Relaxed structures from a DFT study of SiI3N(CH3)2 adsorbed on Si-terminated NbSi2(10-12)

They can include metastable forms and reference structures, such as a clean host or a free molecule. Learned potentials proposed many of the starting structures, and made any amorphous part.

A slab (C2H6I3NNb27Si61), relaxed in rev-vdW-DF2 with the first 45 atoms held:
100
Lattice="14.3393 0 0 -4.658 10.7008 0 0 0 27.5" pbc="T T F"
Si 10.837 1.617 6
Si 6.56 2.243 6.037
Si -0.275 5.184 6
Si 9.787 5.81 6.037
Si 2.952 8.751 6
Si -1.325 9.377 6.037
Si 13.782 0.504 6.487
Si 2.67 4.071 6.487
Si 5.897 7.638 6.487
Nb 8.364 0.541 6.881
Si 4.105 1.081 6.863
Nb 11.592 4.108 6.881
Si 7.332 4.648 6.863
Nb 0.479 7.674 6.881
Si 10.559 8.215 6.863
Nb 0.284 2.986 7.313
Nb 3.511 6.553 7.313
Nb 6.738 10.12 7.313
Nb 1.702 0.082 7.744
Nb 4.929 3.648 7.744
Nb 8.156 7.215 7.744
Si 9.119 3.031 7.763
Si -1.993 6.598 7.763
Si 1.234 10.165 7.763
Si 12.238 1.901 8.138
Si 1.126 5.468 8.138
Si 4.353 9.035 8.138
Si 6.803 2.023 8.588
Si 2.526 2.649 8.626
Si 10.03 5.59 8.588
Si 5.753 6.216 8.626
Si -1.082 9.157 8.588
Si 8.981 9.783 8.626
Si 9.748 0.911 9.076
Si -1.364 4.478 9.076
Si 1.863 8.045 9.076
Nb 4.331 0.947 9.47
Si 0.071 1.487 9.451
Nb 7.558 4.514 9.47
Si 3.298 5.054 9.451
Nb 10.785 8.081 9.47
Si 6.525 8.621 9.451
Nb 10.589 3.393 9.901
Nb -0.523 6.96 9.901
Nb 2.704 10.526 9.901
Nb 12.004 0.492 10.308
Si 5.082 3.429 10.321
Nb 0.893 4.061 10.311
Si 8.315 7.006 10.315
Nb 4.124 7.639 10.318
Si -2.8 10.559 10.319
Si 8.221 2.299 10.745
Si 11.451 5.873 10.705
Si 0.336 9.44 10.709
Si 2.733 2.435 11.248
Si 12.836 3.065 11.178
Si 1.728 6.638 11.178
Si 4.948 10.213 11.168
Si 5.948 6.009 11.259
Si 9.19 9.571 11.251
Si 5.742 1.338 11.705
Si 8.958 4.922 11.653
Si -2.177 8.466 11.714
Nb 0.312 1.381 12.042
Nb 3.539 4.95 12.041
Nb 6.774 8.519 12.027
Si 10.456 1.915 12.242
Si -0.65 5.465 12.207
Si 2.572 9.015 12.208
Nb 3.364 0.211 12.399
Nb 6.584 3.793 12.409
Nb 9.816 7.347 12.401
Si 12.26 0.255 12.919
Nb 8.008 0.874 12.949
Si 1.166 3.759 12.946
Nb 11.199 4.464 12.868
Si 4.37 7.368 12.946
Nb 0.079 8.007 12.857
Si 4.212 2.636 13.202
Si 7.452 6.207 13.187
Si -3.689 9.769 13.216
Si 1.002 10.411 13.541
Si 12.838 2.637 13.578
Si 8.912 3.418 13.564
Si 1.635 6.097 13.561
Si -2.196 6.863 13.606
Si 5.038 9.713 13.589
H 6.851 7.79 15.574
H 7.573 10.021 15.629
I 8.154 1.445 15.904
H 5.18 7.328 15.99
N 5.596 9.417 16.038
H 11.135 0.658 16.07
C 6.004 8.008 16.242
I 2.329 8.301 16.307
C 6.746 10.317 16.292
Si 4.104 9.895 16.88
H 6.319 7.835 17.287
H 7.083 10.241 17.34
I 4.548 10.139 19.305

A slab (C2H6I3NNb27Si61), relaxed in rev-vdW-DF2 with the first 45 atoms held:
100
Lattice="14.3393 0 0 -4.658 10.7008 0 0 0 27.5" pbc="T T F"
Si 10.837 1.617 6
Si 6.56 2.243 6.037
Si -0.275 5.184 6
Si 9.787 5.81 6.037
Si 2.952 8.751 6
Si -1.325 9.377 6.037
Si 13.782 0.504 6.487
Si 2.67 4.071 6.487
Si 5.897 7.638 6.487
Nb 8.364 0.541 6.881
Si 4.105 1.081 6.863
Nb 11.592 4.108 6.881
Si 7.332 4.648 6.863
Nb 0.479 7.674 6.881
Si 10.559 8.215 6.863
Nb 0.284 2.986 7.313
Nb 3.511 6.553 7.313
Nb 6.738 10.12 7.313
Nb 1.702 0.082 7.744
Nb 4.929 3.648 7.744
Nb 8.156 7.215 7.744
Si 9.119 3.031 7.763
Si -1.993 6.598 7.763
Si 1.234 10.165 7.763
Si 12.238 1.901 8.138
Si 1.126 5.468 8.138
Si 4.353 9.035 8.138
Si 6.803 2.023 8.588
Si 2.526 2.649 8.626
Si 10.03 5.59 8.588
Si 5.753 6.216 8.626
Si -1.082 9.157 8.588
Si 8.981 9.783 8.626
Si 9.748 0.911 9.076
Si -1.364 4.478 9.076
Si 1.863 8.045 9.076
Nb 4.331 0.947 9.47
Si 0.071 1.487 9.451
Nb 7.558 4.514 9.47
Si 3.298 5.054 9.451
Nb 10.785 8.081 9.47
Si 6.525 8.621 9.451
Nb 10.589 3.393 9.901
Nb -0.523 6.96 9.901
Nb 2.704 10.526 9.901
Nb 12.004 0.492 10.308
Si 5.082 3.429 10.321
Nb 0.893 4.061 10.311
Si 8.315 7.006 10.315
Nb 4.124 7.639 10.318
Si -2.799 10.559 10.319
Si 8.221 2.299 10.745
Si 11.451 5.873 10.705
Si 0.336 9.44 10.709
Si 2.733 2.436 11.248
Si 12.836 3.065 11.178
Si 1.728 6.638 11.178
Si 4.948 10.213 11.167
Si 5.949 6.009 11.259
Si 9.191 9.571 11.251
Si 5.741 1.338 11.705
Si 8.958 4.922 11.654
Si -2.177 8.466 11.714
Nb 0.312 1.382 12.042
Nb 3.539 4.95 12.041
Nb 6.774 8.519 12.027
Si 10.456 1.915 12.242
Si -0.65 5.465 12.207
Si 2.573 9.015 12.208
Nb 3.364 0.211 12.399
Nb 6.584 3.793 12.409
Nb 9.816 7.347 12.401
Si 12.261 0.256 12.919
Nb 8.007 0.875 12.949
Si 1.166 3.76 12.946
Nb 11.199 4.464 12.868
Si 4.372 7.368 12.947
Nb 0.079 8.007 12.857
Si 4.212 2.636 13.202
Si 7.452 6.207 13.188
Si -3.689 9.769 13.216
Si 1.002 10.41 13.541
Si 12.838 2.638 13.578
Si 8.913 3.417 13.564
Si 1.635 6.097 13.562
Si -2.196 6.863 13.606
Si 5.042 9.719 13.586
H 6.877 7.818 15.582
H 7.58 10.055 15.637
I 8.146 1.443 15.907
H 5.213 7.341 16.009
H 11.129 0.683 16.074
N 5.61 9.434 16.052
C 6.032 8.029 16.255
I 2.349 8.295 16.31
C 6.75 10.346 16.3
Si 4.113 9.9 16.886
H 6.355 7.86 17.298
H 7.09 10.278 17.348
I 4.543 10.154 19.312

A slab (C2H6I3NNb27Si61), relaxed in rev-vdW-DF2 with the first 45 atoms held:
100
Lattice="14.3393 0 0 -4.658 10.7008 0 0 0 27.5" pbc="T T F"
Si 10.837 1.617 6
Si 6.56 2.243 6.037
Si -0.275 5.184 6
Si 9.787 5.81 6.037
Si 2.952 8.751 6
Si -1.325 9.377 6.037
Si 13.782 0.504 6.487
Si 2.67 4.071 6.487
Si 5.897 7.638 6.487
Nb 8.364 0.541 6.881
Si 4.105 1.081 6.863
Nb 11.592 4.108 6.881
Si 7.332 4.648 6.863
Nb 0.479 7.674 6.881
Si 10.559 8.215 6.863
Nb 0.284 2.986 7.313
Nb 3.511 6.553 7.313
Nb 6.738 10.12 7.313
Nb 1.702 0.082 7.744
Nb 4.929 3.648 7.744
Nb 8.156 7.215 7.744
Si 9.119 3.031 7.763
Si -1.993 6.598 7.763
Si 1.234 10.165 7.763
Si 12.238 1.901 8.138
Si 1.126 5.468 8.138
Si 4.353 9.035 8.138
Si 6.803 2.023 8.588
Si 2.526 2.649 8.626
Si 10.03 5.59 8.588
Si 5.753 6.216 8.626
Si -1.082 9.157 8.588
Si 8.981 9.783 8.626
Si 9.748 0.911 9.076
Si -1.364 4.478 9.076
Si 1.863 8.045 9.076
Nb 4.331 0.947 9.47
Si 0.071 1.487 9.451
Nb 7.558 4.514 9.47
Si 3.298 5.054 9.451
Nb 10.785 8.081 9.47
Si 6.525 8.621 9.451
Nb 10.589 3.393 9.901
Nb -0.523 6.96 9.901
Nb 2.704 10.526 9.901
Nb 11.998 0.497 10.305
Si 5.08 3.432 10.319
Nb 0.896 4.067 10.322
Si 8.306 6.983 10.322
Nb 4.119 7.627 10.314
Si -2.781 10.56 10.344
Si 8.223 2.304 10.7
Si 11.447 5.872 10.709
Si 0.327 9.439 10.752
Si 2.722 2.409 11.237
Si 12.834 3.076 11.19
Si 1.719 6.664 11.194
Si 9.152 9.535 11.175
Si 4.951 10.201 11.175
Si 5.958 6.001 11.258
Si 5.722 1.337 11.666
Si 8.936 4.891 11.713
Si -2.164 8.466 11.751
Nb 0.288 1.37 12.031
Nb 3.539 4.952 12.023
Nb 6.76 8.516 12.035
Si 10.465 1.898 12.205
Si -0.663 5.462 12.2
Si 2.583 9.025 12.225
Nb 6.592 3.775 12.403
Nb 9.81 7.331 12.405
Nb 3.354 0.225 12.498
Si 12.274 0.204 12.939
Nb 7.974 0.895 12.859
Nb 11.192 4.444 12.865
Nb 0.097 8.011 12.948
Si 1.154 3.693 12.966
Si 4.388 7.365 12.953
Si 4.232 2.69 13.151
Si 7.43 6.202 13.216
Si -3.839 9.763 13.152
Si 1.622 5.984 13.529
Si 12.751 2.552 13.584
Si 8.922 3.288 13.604
Si -2.218 6.82 13.586
Si 4.943 9.751 13.57
Si 1.075 10.506 13.554
I 2.523 0.238 15.568
H 6.103 2.702 15.972
I 0.673 8.097 15.961
H 7.804 0.971 16.27
H 4.429 2.408 16.512
C 5.485 2.216 16.747
N 5.767 0.782 16.761
Si -0.113 10.309 16.948
C 7.172 0.488 17.036
H 2.708 10.109 16.998
H 5.717 2.675 17.725
H 7.467 0.868 18.031
I -0.855 9.929 19.289

A slab (C2H6I3NNb27Si61), relaxed in rev-vdW-DF2 with the first 45 atoms held:
100
Lattice="14.3393 0 0 -4.658 10.7008 0 0 0 27.5" pbc="T T F"
Si 10.837 1.617 6
Si 6.56 2.243 6.037
Si -0.275 5.184 6
Si 9.787 5.81 6.037
Si 2.952 8.751 6
Si -1.325 9.377 6.037
Si 13.782 0.504 6.487
Si 2.67 4.071 6.487
Si 5.897 7.638 6.487
Nb 8.364 0.541 6.881
Si 4.105 1.081 6.863
Nb 11.592 4.108 6.881
Si 7.332 4.648 6.863
Nb 0.479 7.674 6.881
Si 10.559 8.215 6.863
Nb 0.284 2.986 7.313
Nb 3.511 6.553 7.313
Nb 6.738 10.12 7.313
Nb 1.702 0.082 7.744
Nb 4.929 3.648 7.744
Nb 8.156 7.215 7.744
Si 9.119 3.031 7.763
Si -1.993 6.598 7.763
Si 1.234 10.165 7.763
Si 12.238 1.901 8.138
Si 1.126 5.468 8.138
Si 4.353 9.035 8.138
Si 6.803 2.023 8.588
Si 2.526 2.649 8.626
Si 10.03 5.59 8.588
Si 5.753 6.216 8.626
Si -1.082 9.157 8.588
Si 8.981 9.783 8.626
Si 9.748 0.911 9.076
Si -1.364 4.478 9.076
Si 1.863 8.045 9.076
Nb 4.331 0.947 9.47
Si 0.071 1.487 9.451
Nb 7.558 4.514 9.47
Si 3.298 5.054 9.451
Nb 10.785 8.081 9.47
Si 6.525 8.621 9.451
Nb 10.589 3.393 9.901
Nb -0.523 6.96 9.901
Nb 2.704 10.526 9.901
Nb 12.011 0.507 10.308
Si 5.08 3.423 10.311
Nb 0.89 4.06 10.309
Si 8.313 6.999 10.316
Nb 4.124 7.634 10.307
Si -2.793 10.563 10.312
Si 8.222 2.295 10.709
Si 11.454 5.875 10.741
Si 0.339 9.438 10.704
Si 1.724 6.606 11.131
Si 12.825 3.055 11.157
Si 5.954 6.007 11.242
Si 4.958 10.207 11.176
Si 2.725 2.431 11.256
Si 9.177 9.568 11.261
Si 5.697 1.329 11.714
Si 8.966 4.908 11.694
Si -2.176 8.471 11.682
Nb 0.315 1.372 12.019
Nb 6.761 8.517 12.041
Nb 3.533 4.946 12.054
Si 10.483 1.885 12.245
Si -0.653 5.494 12.223
Si 2.59 9.043 12.225
Nb 3.356 0.204 12.402
Nb 6.569 3.782 12.387
Nb 9.809 7.346 12.408
Si 12.293 0.29 12.91
Nb 7.951 0.867 12.865
Si 1.157 3.911 12.92
Nb 11.233 4.433 12.946
Si 4.413 7.407 12.935
Nb 0.075 8.039 12.855
Si 4.189 2.627 13.218
Si 7.427 6.204 13.2
Si -3.668 9.762 13.205
Si 8.829 3.243 13.485
Si 1.955 6.474 13.539
Si -1.146 2.83 13.628
Si -2.202 6.927 13.592
Si 4.983 9.802 13.585
Si 1.021 10.435 13.614
H 0.985 1.25 15.361
H 13.181 0.275 15.494
N -0.774 2.325 15.842
H 1.268 2.957 15.794
I 10.63 4.122 15.808
H 11.738 1.219 15.964
C 0.681 2.063 16.037
C 12.811 1.077 16.15
I 0.048 5.666 16.335
Si -1.383 3.731 16.829
H 0.878 1.761 17.08
H 12.969 0.781 17.199
I 12.902 3.058 19.226

A slab (C2H6I3NNb27Si61), relaxed in rev-vdW-DF2 with the first 45 atoms held:
100
Lattice="14.3393 0 0 -4.658 10.7008 0 0 0 27.5" pbc="T T F"
Si 10.837 1.617 6
Si 6.56 2.243 6.037
Si -0.275 5.184 6
Si 9.787 5.81 6.037
Si 2.952 8.751 6
Si -1.325 9.377 6.037
Si 13.782 0.504 6.487
Si 2.67 4.071 6.487
Si 5.897 7.638 6.487
Nb 8.364 0.541 6.881
Si 4.105 1.081 6.863
Nb 11.592 4.108 6.881
Si 7.332 4.648 6.863
Nb 0.479 7.674 6.881
Si 10.559 8.215 6.863
Nb 0.284 2.986 7.313
Nb 3.511 6.553 7.313
Nb 6.738 10.12 7.313
Nb 1.702 0.082 7.744
Nb 4.929 3.648 7.744
Nb 8.156 7.215 7.744
Si 9.119 3.031 7.763
Si -1.993 6.598 7.763
Si 1.234 10.165 7.763
Si 12.238 1.901 8.138
Si 1.126 5.468 8.138
Si 4.353 9.035 8.138
Si 6.803 2.023 8.588
Si 2.526 2.649 8.626
Si 10.03 5.59 8.588
Si 5.753 6.216 8.626
Si -1.082 9.157 8.588
Si 8.981 9.783 8.626
Si 9.748 0.911 9.076
Si -1.364 4.478 9.076
Si 1.863 8.045 9.076
Nb 4.331 0.947 9.47
Si 0.071 1.487 9.451
Nb 7.558 4.514 9.47
Si 3.298 5.054 9.451
Nb 10.785 8.081 9.47
Si 6.525 8.621 9.451
Nb 10.589 3.393 9.901
Nb -0.523 6.96 9.901
Nb 2.704 10.526 9.901
Nb 12.007 0.494 10.309
Si 5.09 3.433 10.317
Nb 0.896 4.065 10.315
Si 8.306 6.99 10.316
Nb 4.119 7.629 10.306
Si -2.799 10.564 10.317
Si 8.221 2.305 10.704
Si 11.445 5.867 10.706
Si 0.34 9.44 10.742
Si 12.839 3.065 11.181
Si 1.722 6.644 11.166
Si 9.183 9.571 11.243
Si 4.954 10.198 11.169
Si 2.727 2.438 11.254
Si 5.959 6.002 11.254
Si 5.716 1.344 11.681
Si 8.929 4.897 11.714
Si -2.159 8.476 11.71
Nb 0.315 1.384 12.037
Nb 3.543 4.951 12.031
Nb 6.766 8.519 12.041
Si 10.465 1.892 12.209
Si -0.626 5.449 12.218
Si 2.584 9.033 12.232
Nb 3.361 0.222 12.402
Nb 6.587 3.777 12.406
Nb 9.803 7.347 12.392
Si 12.283 0.217 12.946
Nb 7.967 0.893 12.855
Nb 11.188 4.429 12.859
Si 4.398 7.37 12.933
Si 1.173 3.773 12.959
Nb 0.095 8.024 12.951
Si 4.212 2.637 13.205
Si 7.421 6.202 13.219
Si -3.696 9.779 13.202
Si 1.762 6.161 13.534
Si -2.262 6.789 13.502
Si 12.792 2.575 13.577
Si 8.917 3.29 13.599
Si 4.951 9.771 13.566
Si 1.043 10.493 13.589
I -0.6 8.061 15.856
H 7.252 1.646 16.061
H 4.836 1.701 16.211
H 8.16 0.223 16.623
I 3.371 7.945 16.682
N 6.054 0.089 16.803
C 7.294 0.862 16.837
H 3.946 0.328 16.911
C 4.865 0.925 16.996
Si 1.289 9.134 17.227
H 7.437 1.348 17.82
H 4.878 1.417 17.985
I 0.669 8.778 19.609
